Relaxed structures from a DFT study of a neutral N atom on Si's site in clean Si(001)-2×1

They can include metastable forms and reference structures, such as a clean host or a free molecule. Learned potentials proposed many of the starting structures, and made any amorphous part.

A slab (H32NSi223, net moment 1 μB), relaxed in r2SCAN+rVV10 with the first 64 atoms held:
256
Lattice="15.3748 0 0 0 15.3748 0 0 0 32.5" pbc="T T F"
H 1.133 1.922 6
H 2.711 1.922 6
H 4.977 1.922 6
H 6.554 1.922 6
H 8.82 1.922 6
H 10.398 1.922 6
H 12.664 1.922 6
H 14.242 1.922 6
H 1.133 5.766 6
H 2.711 5.766 6
H 4.977 5.766 6
H 6.554 5.766 6
H 8.82 5.766 6
H 10.398 5.766 6
H 12.664 5.766 6
H 14.242 5.766 6
H 1.133 9.609 6
H 2.711 9.609 6
H 4.977 9.609 6
H 6.554 9.609 6
H 8.82 9.609 6
H 10.398 9.609 6
H 12.664 9.609 6
H 14.242 9.609 6
H 1.133 13.453 6
H 2.711 13.453 6
H 4.977 13.453 6
H 6.554 13.453 6
H 8.82 13.453 6
H 10.398 13.453 6
H 12.664 13.453 6
H 14.242 13.453 6
Si 0 1.922 6.968
Si 3.844 1.922 6.968
Si 7.687 1.922 6.968
Si 11.531 1.922 6.968
Si 0 5.766 6.968
Si 3.844 5.766 6.968
Si 7.687 5.766 6.968
Si 11.531 5.766 6.968
Si 0 9.609 6.968
Si 3.844 9.609 6.968
Si 7.687 9.609 6.968
Si 11.531 9.609 6.968
Si 0 13.453 6.968
Si 3.844 13.453 6.968
Si 7.687 13.453 6.968
Si 11.531 13.453 6.968
Si 0 0 8.327
Si 3.844 0 8.327
Si 7.687 0 8.327
Si 11.531 0 8.327
Si 0 3.844 8.327
Si 3.844 3.844 8.327
Si 7.687 3.844 8.327
Si 11.531 3.844 8.327
Si 0 7.687 8.327
Si 3.844 7.687 8.327
Si 7.687 7.687 8.327
Si 11.531 7.687 8.327
Si 0 11.531 8.327
Si 3.844 11.531 8.327
Si 7.687 11.531 8.327
Si 11.531 11.531 8.327
Si 1.921 0 9.68
Si 5.766 0 9.689
Si 9.611 0 9.68
Si 13.453 0 9.699
Si 1.921 3.845 9.679
Si 5.765 3.844 9.687
Si 9.609 3.845 9.679
Si 13.453 3.845 9.689
Si 1.922 7.687 9.679
Si 5.766 7.687 9.687
Si 9.61 7.687 9.679
Si 13.453 7.687 9.69
Si 1.921 11.53 9.679
Si 5.766 11.531 9.687
Si 9.609 11.53 9.679
Si 13.453 11.53 9.689
Si 1.92 1.924 11.033
Si 5.766 1.924 11.049
Si 9.612 1.924 11.033
Si 1.921 5.766 11.033
Si 5.766 5.766 11.048
Si 9.61 5.766 11.033
Si 1.921 9.609 11.033
Si 5.766 9.609 11.047
Si 9.61 9.609 11.033
Si 1.92 13.451 11.033
Si 5.766 13.451 11.049
Si 9.612 13.451 11.033
Si 13.452 1.931 11.06
Si 13.453 5.766 11.053
Si 13.453 9.609 11.053
Si 13.453 13.444 11.06
Si 0.014 1.931 12.409
Si 3.832 1.925 12.396
Si 7.699 1.924 12.396
Si 11.517 1.933 12.41
Si 0.011 5.767 12.402
Si 3.834 5.766 12.397
Si 7.697 5.766 12.397
Si 11.52 5.767 12.403
Si 0.011 9.607 12.402
Si 3.834 9.609 12.397
Si 7.697 9.608 12.396
Si 11.52 9.608 12.403
Si 0.014 13.443 12.409
Si 11.517 13.442 12.41
Si 3.832 13.451 12.396
Si 7.699 13.451 12.396
Si 3.824 0 13.748
Si 7.702 0 13.75
Si 0.008 0 13.752
Si 11.517 0 13.752
Si 3.831 3.846 13.756
Si 7.708 3.846 13.755
Si 0.027 3.857 13.775
Si 11.51 3.859 13.778
Si 0.012 7.687 13.762
Si 3.827 7.688 13.754
Si 7.697 7.687 13.755
Si 11.511 7.688 13.762
Si 0.027 11.517 13.775
Si 3.831 11.529 13.757
Si 7.709 11.528 13.755
Si 11.51 11.517 13.778
Si 1.915 0 15.134
Si 5.761 0.001 15.07
Si 9.61 0 15.133
Si 13.449 0 15.083
Si 5.771 3.839 15.075
Si 13.458 3.847 15.093
Si 1.924 7.688 15.148
Si 5.761 7.688 15.081
Si 9.599 7.687 15.15
Si 13.448 7.687 15.088
Si 5.772 11.536 15.075
Si 13.458 11.528 15.092
Si 1.942 3.864 15.17
Si 9.594 3.865 15.174
Si 1.943 11.511 15.17
Si 9.595 11.509 15.173
Si 5.768 1.918 16.417
Si 13.454 1.92 16.432
Si 5.767 5.76 16.418
Si 13.451 5.77 16.436
Si 5.767 9.615 16.419
Si 13.452 9.605 16.436
Si 5.769 13.457 16.416
Si 13.454 13.455 16.431
Si 1.916 1.92 16.506
Si 9.618 1.919 16.506
Si 1.916 13.455 16.506
Si 9.618 13.455 16.506
Si 1.947 5.799 16.554
Si 9.58 5.801 16.559
Si 1.948 9.576 16.554
Si 9.581 9.573 16.558
Si 3.883 1.916 17.805
Si 7.653 1.913 17.806
Si 11.578 1.916 17.832
Si 15.331 1.917 17.831
Si 11.568 5.766 17.835
Si 15.336 5.768 17.834
Si 11.568 9.606 17.836
Si 15.336 9.608 17.833
Si 3.884 13.459 17.804
Si 7.653 13.461 17.806
Si 11.578 13.457 17.831
Si 15.331 13.459 17.83
Si 3.943 5.796 17.875
Si 7.583 5.802 17.886
Si 3.943 9.579 17.877
Si 7.584 9.573 17.885
Si 3.926 0 19.161
Si 7.667 0 19.168
Si 11.624 -0.001 19.199
Si 15.334 0 19.2
Si 3.878 3.836 19.158
Si 7.617 3.834 19.156
Si 11.571 3.839 19.185
Si 15.288 3.84 19.185
Si 11.564 7.686 19.184
Si 15.369 7.688 19.182
Si 3.878 11.541 19.158
Si 7.617 11.541 19.156
Si 11.572 11.534 19.185
Si 15.288 11.535 19.184
Si 4.163 7.686 19.318
Si 7.388 7.688 19.342
Si 1.96 0 20.409
Si 9.643 0.003 20.421
Si 1.897 3.844 20.403
Si 9.583 3.84 20.409
Si 2.04 7.688 20.392
Si 9.535 7.688 20.409
Si 1.896 11.537 20.403
Si 9.584 11.538 20.408
N 5.773 7.686 20.548
Si 5.799 -0.001 20.612
Si 5.745 3.925 20.594
Si 5.744 11.448 20.593
Si 13.485 -0.001 20.695
Si 13.424 3.841 20.668
Si 13.474 7.687 20.667
Si 13.424 11.532 20.668
Si 1.946 1.924 21.737
Si 9.613 1.926 21.746
Si 1.906 5.775 21.715
Si 9.618 5.77 21.717
Si 1.906 9.605 21.71
Si 9.617 9.608 21.716
Si 1.943 13.455 21.741
Si 9.614 13.453 21.744
Si 5.766 6.049 21.77
Si 5.77 9.326 21.768
Si 5.782 1.958 22.006
Si 5.779 13.415 22.005
Si 13.456 1.934 22.091
Si 13.441 5.764 22.066
Si 13.44 9.609 22.065
Si 13.457 13.438 22.092
Si 7.73 5.75 23.131
Si 3.783 5.97 23.141
Si 3.783 9.41 23.135
Si 7.728 9.629 23.132
Si 3.777 1.813 23.252
Si 11.4 1.833 23.312
Si 0.152 2.036 23.291
Si 7.785 2.032 23.257
Si 0.117 5.665 23.279
Si 11.396 5.87 23.286
Si 11.394 9.502 23.285
Si 0.118 9.699 23.273
Si 0.148 13.326 23.302
Si 7.786 13.349 23.251
Si 11.399 13.54 23.309
Si 3.777 13.567 23.255
Si 2.987 3.896 23.905
Si 2.985 11.483 23.903
Si 8.65 0.003 24.006
Si 10.471 3.864 24
Si 1.028 7.682 23.981
Si 8.661 7.689 23.97
Si 10.472 11.51 23.999
Si 1.028 15.368 24.01
Si 8.203 3.913 24.642
Si 8.204 11.469 24.639
Si 3.254 0.003 24.721
Si 10.861 -0.001 24.735
Si 0.778 3.874 24.695
Si 3.263 7.693 24.695
Si 10.863 7.687 24.741
Si 0.774 11.486 24.7

A slab (H32NSi223, net moment 1 μB), relaxed in r2SCAN+rVV10 with the first 64 atoms held:
256
Lattice="15.3748 0 0 0 15.3748 0 0 0 32.5" pbc="T T F"
H 1.133 1.922 6
H 2.711 1.922 6
H 4.977 1.922 6
H 6.554 1.922 6
H 8.82 1.922 6
H 10.398 1.922 6
H 12.664 1.922 6
H 14.242 1.922 6
H 1.133 5.766 6
H 2.711 5.766 6
H 4.977 5.766 6
H 6.554 5.766 6
H 8.82 5.766 6
H 10.398 5.766 6
H 12.664 5.766 6
H 14.242 5.766 6
H 1.133 9.609 6
H 2.711 9.609 6
H 4.977 9.609 6
H 6.554 9.609 6
H 8.82 9.609 6
H 10.398 9.609 6
H 12.664 9.609 6
H 14.242 9.609 6
H 1.133 13.453 6
H 2.711 13.453 6
H 4.977 13.453 6
H 6.554 13.453 6
H 8.82 13.453 6
H 10.398 13.453 6
H 12.664 13.453 6
H 14.242 13.453 6
Si 0 1.922 6.968
Si 3.844 1.922 6.968
Si 7.687 1.922 6.968
Si 11.531 1.922 6.968
Si 0 5.766 6.968
Si 3.844 5.766 6.968
Si 7.687 5.766 6.968
Si 11.531 5.766 6.968
Si 0 9.609 6.968
Si 3.844 9.609 6.968
Si 7.687 9.609 6.968
Si 11.531 9.609 6.968
Si 0 13.453 6.968
Si 3.844 13.453 6.968
Si 7.687 13.453 6.968
Si 11.531 13.453 6.968
Si 0 0 8.327
Si 3.844 0 8.327
Si 7.687 0 8.327
Si 11.531 0 8.327
Si 0 3.844 8.327
Si 3.844 3.844 8.327
Si 7.687 3.844 8.327
Si 11.531 3.844 8.327
Si 0 7.687 8.327
Si 3.844 7.687 8.327
Si 7.687 7.687 8.327
Si 11.531 7.687 8.327
Si 0 11.531 8.327
Si 3.844 11.531 8.327
Si 7.687 11.531 8.327
Si 11.531 11.531 8.327
Si 1.92 0 9.68
Si 5.765 0 9.689
Si 9.61 0 9.68
Si 13.453 0 9.699
Si 1.922 3.845 9.679
Si 5.766 3.844 9.687
Si 9.61 3.845 9.679
Si 13.453 3.845 9.689
Si 1.921 7.687 9.679
Si 5.765 7.687 9.687
Si 9.609 7.687 9.679
Si 13.453 7.687 9.69
Si 1.922 11.53 9.679
Si 5.766 11.531 9.687
Si 9.61 11.53 9.679
Si 13.453 11.53 9.689
Si 1.919 1.924 11.033
Si 5.765 1.924 11.049
Si 9.611 1.924 11.033
Si 1.921 5.766 11.033
Si 5.765 5.766 11.047
Si 9.61 5.766 11.033
Si 1.921 9.609 11.033
Si 5.765 9.609 11.048
Si 9.61 9.608 11.033
Si 1.919 13.451 11.033
Si 5.765 13.451 11.049
Si 9.612 13.451 11.033
Si 13.453 1.931 11.06
Si 13.453 5.766 11.053
Si 13.453 9.609 11.053
Si 13.453 13.444 11.06
Si 0.014 1.933 12.41
Si 3.832 1.924 12.396
Si 7.699 1.924 12.396
Si 11.517 1.932 12.409
Si 0.011 5.767 12.403
Si 3.834 5.767 12.396
Si 7.697 5.765 12.397
Si 11.52 5.767 12.402
Si 0.011 9.608 12.403
Si 3.834 9.609 12.397
Si 7.697 9.609 12.397
Si 11.52 9.608 12.402
Si 0.014 13.442 12.41
Si 11.517 13.443 12.409
Si 3.832 13.451 12.396
Si 7.699 13.45 12.396
Si 3.83 0 13.75
Si 7.708 0 13.748
Si 0.014 0 13.752
Si 11.523 0 13.752
Si 3.823 3.846 13.755
Si 7.7 3.846 13.757
Si 0.021 3.858 13.778
Si 11.504 3.858 13.775
Si 0.02 7.687 13.762
Si 3.834 7.688 13.755
Si 7.704 7.687 13.754
Si 11.519 7.688 13.762
Si 0.022 11.516 13.778
Si 3.823 11.529 13.755
Si 7.7 11.528 13.757
Si 11.504 11.518 13.775
Si 1.921 0 15.133
Si 5.77 -0.001 15.07
Si 9.616 0 15.134
Si 13.457 0 15.083
Si 5.759 3.839 15.075
Si 13.448 3.847 15.092
Si 1.932 7.688 15.149
Si 5.77 7.687 15.081
Si 9.607 7.687 15.148
Si 13.458 7.687 15.088
Si 5.76 11.535 15.075
Si 13.448 11.528 15.092
Si 1.936 3.866 15.173
Si 9.588 3.864 15.17
Si 1.937 11.509 15.174
Si 9.589 11.511 15.17
Si 5.763 1.917 16.416
Si 13.452 1.92 16.431
Si 5.764 5.759 16.419
Si 13.454 5.77 16.436
Si 5.765 9.614 16.418
Si 13.454 9.605 16.436
Si 5.763 13.456 16.417
Si 13.452 13.455 16.432
Si 1.913 1.92 16.506
Si 9.615 1.92 16.506
Si 1.913 13.456 16.506
Si 9.615 13.455 16.506
Si 1.95 5.802 16.558
Si 9.583 5.799 16.554
Si 1.951 9.574 16.559
Si 9.584 9.576 16.554
Si 3.878 1.914 17.806
Si 7.647 1.915 17.804
Si 11.575 1.916 17.831
Si 15.328 1.918 17.831
Si 11.569 5.766 17.833
Si 15.338 5.769 17.835
Si 11.57 9.607 17.834
Si 15.338 9.608 17.835
Si 3.879 13.462 17.806
Si 7.649 13.459 17.805
Si 11.574 13.458 17.831
Si 15.328 13.459 17.832
Si 3.947 5.802 17.885
Si 7.588 5.796 17.877
Si 3.948 9.573 17.886
Si 7.588 9.579 17.876
Si 3.865 0 19.168
Si 7.606 0 19.161
Si 11.571 0 19.2
Si 15.281 0.001 19.199
Si 3.914 3.834 19.156
Si 7.653 3.834 19.159
Si 11.618 3.84 19.184
Si 15.334 3.841 19.185
Si 11.537 7.687 19.182
Si 15.341 7.689 19.183
Si 3.914 11.542 19.156
Si 7.653 11.539 19.158
Si 11.617 11.534 19.185
Si 15.334 11.536 19.185
Si 4.143 7.687 19.342
Si 7.368 7.689 19.319
Si 9.572 -0.001 20.411
Si 1.947 3.837 20.408
Si 9.635 3.837 20.403
Si 1.996 7.686 20.408
Si 9.491 7.687 20.392
Si 1.948 11.535 20.409
Si 9.634 11.531 20.404
Si 1.888 15.372 20.421
N 5.758 7.689 20.549
Si 5.732 0.001 20.612
Si 5.787 3.927 20.594
Si 5.786 11.451 20.594
Si 13.42 0.001 20.695
Si 13.481 3.843 20.668
Si 13.432 7.688 20.666
Si 13.482 11.533 20.668
Si 1.917 1.922 21.743
Si 9.587 1.92 21.742
Si 1.913 5.768 21.716
Si 9.625 5.77 21.71
Si 1.913 9.605 21.717
Si 9.625 9.6 21.716
Si 1.918 13.449 21.746
Si 9.584 13.45 21.738
Si 5.761 6.049 21.768
Si 5.766 9.326 21.769
Si 5.753 1.959 22.006
Si 5.75 13.417 22.006
Si 13.448 1.937 22.092
Si 13.465 5.766 22.065
Si 13.465 9.61 22.066
Si 13.449 13.44 22.091
Si 3.802 5.746 23.131
Si 7.748 5.964 23.135
Si 7.748 9.404 23.141
Si 3.801 9.625 23.131
Si 0.131 1.835 23.308
Si 7.754 1.808 23.256
Si 3.745 2.025 23.251
Si 11.383 2.049 23.302
Si 11.412 5.675 23.273
Si 0.136 5.874 23.285
Si 0.135 9.505 23.286
Si 11.415 9.709 23.279
Si 3.746 13.343 23.257
Si 11.379 13.338 23.291
Si 0.13 13.542 23.311
Si 7.755 13.561 23.253
Si 8.545 3.891 23.904
Si 8.543 11.479 23.905
Si 10.504 0.007 24.009
Si 1.058 3.865 23.998
Si 2.87 7.686 23.969
Si 10.502 7.692 23.98
Si 1.059 11.511 23.999
Si 2.879 15.372 24.006
Si 3.326 3.905 24.638
Si 3.327 11.462 24.64
Si 0.668 0.002 24.736
Si 10.756 3.889 24.699
Si 0.668 7.688 24.741
Si 8.268 7.682 24.696
Si 10.753 11.501 24.694
Si 8.279 15.371 24.722

A slab (H32NSi223, net moment 1 μB), relaxed in r2SCAN+rVV10 with the first 64 atoms held:
256
Lattice="15.3748 0 0 0 15.3748 0 0 0 32.5" pbc="T T F"
H 1.133 1.922 6
H 2.711 1.922 6
H 4.977 1.922 6
H 6.554 1.922 6
H 8.82 1.922 6
H 10.398 1.922 6
H 12.664 1.922 6
H 14.242 1.922 6
H 1.133 5.766 6
H 2.711 5.766 6
H 4.977 5.766 6
H 6.554 5.766 6
H 8.82 5.766 6
H 10.398 5.766 6
H 12.664 5.766 6
H 14.242 5.766 6
H 1.133 9.609 6
H 2.711 9.609 6
H 4.977 9.609 6
H 6.554 9.609 6
H 8.82 9.609 6
H 10.398 9.609 6
H 12.664 9.609 6
H 14.242 9.609 6
H 1.133 13.453 6
H 2.711 13.453 6
H 4.977 13.453 6
H 6.554 13.453 6
H 8.82 13.453 6
H 10.398 13.453 6
H 12.664 13.453 6
H 14.242 13.453 6
Si 0 1.922 6.968
Si 3.844 1.922 6.968
Si 7.687 1.922 6.968
Si 11.531 1.922 6.968
Si 0 5.766 6.968
Si 3.844 5.766 6.968
Si 7.687 5.766 6.968
Si 11.531 5.766 6.968
Si 0 9.609 6.968
Si 3.844 9.609 6.968
Si 7.687 9.609 6.968
Si 11.531 9.609 6.968
Si 0 13.453 6.968
Si 3.844 13.453 6.968
Si 7.687 13.453 6.968
Si 11.531 13.453 6.968
Si 0 0 8.327
Si 3.844 0 8.327
Si 7.687 0 8.327
Si 11.531 0 8.327
Si 0 3.844 8.327
Si 3.844 3.844 8.327
Si 7.687 3.844 8.327
Si 11.531 3.844 8.327
Si 0 7.687 8.327
Si 3.844 7.687 8.327
Si 7.687 7.687 8.327
Si 11.531 7.687 8.327
Si 0 11.531 8.327
Si 3.844 11.531 8.327
Si 7.687 11.531 8.327
Si 11.531 11.531 8.327
Si 1.92 0.001 9.68
Si 5.766 0.002 9.688
Si 9.612 0.001 9.68
Si 13.453 0.006 9.696
Si 1.921 3.844 9.679
Si 5.766 3.844 9.686
Si 9.61 3.844 9.679
Si 13.453 3.845 9.688
Si 1.921 7.685 9.679
Si 5.766 7.686 9.687
Si 9.61 7.685 9.679
Si 13.453 7.685 9.69
Si 1.921 11.53 9.68
Si 5.765 11.531 9.687
Si 9.61 11.53 9.68
Si 13.453 11.529 9.691
Si 1.919 1.924 11.034
Si 5.766 1.925 11.049
Si 9.613 1.924 11.034
Si 1.92 5.764 11.035
Si 5.766 5.763 11.048
Si 9.61 5.764 11.035
Si 1.92 9.607 11.033
Si 5.766 9.607 11.046
Si 9.611 9.606 11.034
Si 1.916 13.454 11.033
Si 5.766 13.454 11.046
Si 9.614 13.453 11.032
Si 13.453 1.934 11.063
Si 13.453 5.762 11.053
Si 13.453 9.605 11.053
Si 13.452 13.453 11.052
Si 0.015 1.935 12.412
Si 3.832 1.926 12.396
Si 7.7 1.925 12.397
Si 11.517 1.936 12.414
Si 0.009 5.761 12.405
Si 3.835 5.763 12.398
Si 7.697 5.763 12.398
Si 11.521 5.761 12.404
Si 0.01 9.601 12.404
Si 3.835 9.606 12.395
Si 7.697 9.605 12.395
Si 11.521 9.602 12.405
Si 11.524 13.449 12.405
Si 0.006 13.451 12.406
Si 3.831 13.457 12.392
Si 7.7 13.457 12.392
Si 3.83 11.533 13.744
Si 7.71 11.533 13.743
Si 0.007 0.006 13.758
Si 3.824 0.004 13.75
Si 7.699 0.004 13.752
Si 11.516 0.004 13.755
Si 3.833 3.844 13.761
Si 7.707 3.843 13.76
Si 0.033 3.855 13.786
Si 11.507 3.858 13.789
Si 0.011 7.677 13.766
Si 3.828 7.684 13.754
Si 7.695 7.683 13.755
Si 11.511 7.677 13.765
Si 0.014 11.522 13.761
Si 11.522 11.522 13.765
Si 1.916 0.009 15.137
Si 5.76 0.01 15.076
Si 9.608 0.007 15.137
Si 13.446 0.001 15.09
Si 5.772 3.837 15.081
Si 13.46 3.841 15.101
Si 1.925 7.676 15.148
Si 5.76 7.685 15.084
Si 9.597 7.675 15.15
Si 13.447 7.673 15.094
Si 1.929 11.525 15.139
Si 5.772 11.546 15.057
Si 9.608 11.522 15.143
Si 13.458 11.511 15.1
Si 1.951 3.867 15.184
Si 9.588 3.867 15.185
Si 5.766 1.923 16.436
Si 13.449 1.918 16.448
Si 5.766 5.754 16.425
Si 5.765 9.629 16.396
Si 13.456 13.446 16.425
Si 5.767 13.462 16.411
Si 1.926 1.922 16.523
Si 9.608 1.921 16.521
Si 13.457 5.758 16.45
Si 1.922 9.596 16.505
Si 9.605 9.592 16.511
Si 13.449 9.582 16.453
Si 1.918 13.456 16.493
Si 9.616 13.454 16.495
Si 1.974 5.796 16.579
Si 9.557 5.796 16.581
Si 3.89 1.931 17.84
Si 7.646 1.928 17.836
Si 15.334 1.907 17.84
Si 11.56 5.744 17.835
Si 15.351 5.752 17.843
Si 3.896 9.615 17.801
Si 7.629 9.608 17.808
Si 11.555 9.576 17.842
Si 15.346 9.578 17.835
Si 11.575 13.436 17.816
Si 15.337 13.439 17.819
Si 3.88 13.471 17.797
Si 7.653 13.472 17.799
Si 11.566 1.909 17.85
Si 3.972 5.82 17.918
Si 7.558 5.822 17.922
Si 3.877 11.546 19.13
Si 7.607 11.544 19.129
Si 3.893 3.847 19.216
Si 7.586 3.842 19.209
Si 11.55 3.833 19.212
Si 15.296 3.827 19.199
Si 11.537 7.644 19.197
Si 0.039 7.66 19.206
Si 11.568 11.516 19.175
Si 15.291 11.512 19.169
Si 11.62 15.344 19.189
Si 3.932 15.37 19.179
Si 7.658 15.372 19.182
Si 15.341 15.351 19.19
Si 4.216 7.795 19.26
Si 7.331 7.789 19.28
N 5.768 8.091 20.199
Si 1.897 3.834 20.438
Si 9.556 3.846 20.45
Si 2.113 7.669 20.411
Si 9.478 7.651 20.403
Si 1.901 11.524 20.383
Si 9.57 11.529 20.384
Si 1.957 15.364 20.416
Si 9.644 15.36 20.42
Si 5.738 11.46 20.576
Si 13.427 11.488 20.649
Si 5.8 15.311 20.647
Si 5.74 3.762 20.698
Si 13.423 3.808 20.671
Si 13.479 7.645 20.652
Si 13.486 15.314 20.669
Si 5.761 9.296 21.585
Si 1.909 9.598 21.706
Si 9.621 9.585 21.67
Si 1.931 13.432 21.729
Si 1.931 1.901 21.762
Si 9.611 1.905 21.755
Si 1.967 5.755 21.773
Si 9.564 5.764 21.81
Si 9.608 13.431 21.751
Si 13.45 9.563 22.046
Si 5.774 13.362 22.01
Si 5.773 1.828 22.093
Si 13.458 1.865 22.051
Si 13.454 5.73 22.071
Si 13.461 13.38 22.081
Si 5.784 5.497 22.279
Si 7.715 9.451 23.02
Si 3.832 9.303 23.084
Si 11.398 9.451 23.245
Si 3.758 13.468 23.237
Si 3.731 1.724 23.326
Si 11.431 1.758 23.286
Si 0.112 1.944 23.292
Si 7.825 1.88 23.306
Si 0.116 5.593 23.309
Si 11.415 5.835 23.315
Si 0.126 9.629 23.258
Si 0.144 13.242 23.301
Si 7.767 13.2 23.279
Si 11.409 13.483 23.317
Si 3.73 5.755 23.367
Si 7.799 5.451 23.454
Si 2.997 11.354 23.858
Si 8.663 7.521 23.969
Si 1.031 7.608 24
Si 10.451 11.443 23.975
Si 8.692 15.202 24.029
Si 0.998 15.279 24.029
Si 2.824 3.734 24.098
Si 10.587 3.779 24.069
Si 8.178 11.272 24.59
Si 3.262 7.649 24.718
Si 10.873 7.667 24.749
Si 0.792 11.402 24.702
Si 3.22 15.251 24.739
Si 8.389 3.634 24.849
Si 0.588 3.759 24.755
Si 10.912 15.31 24.751
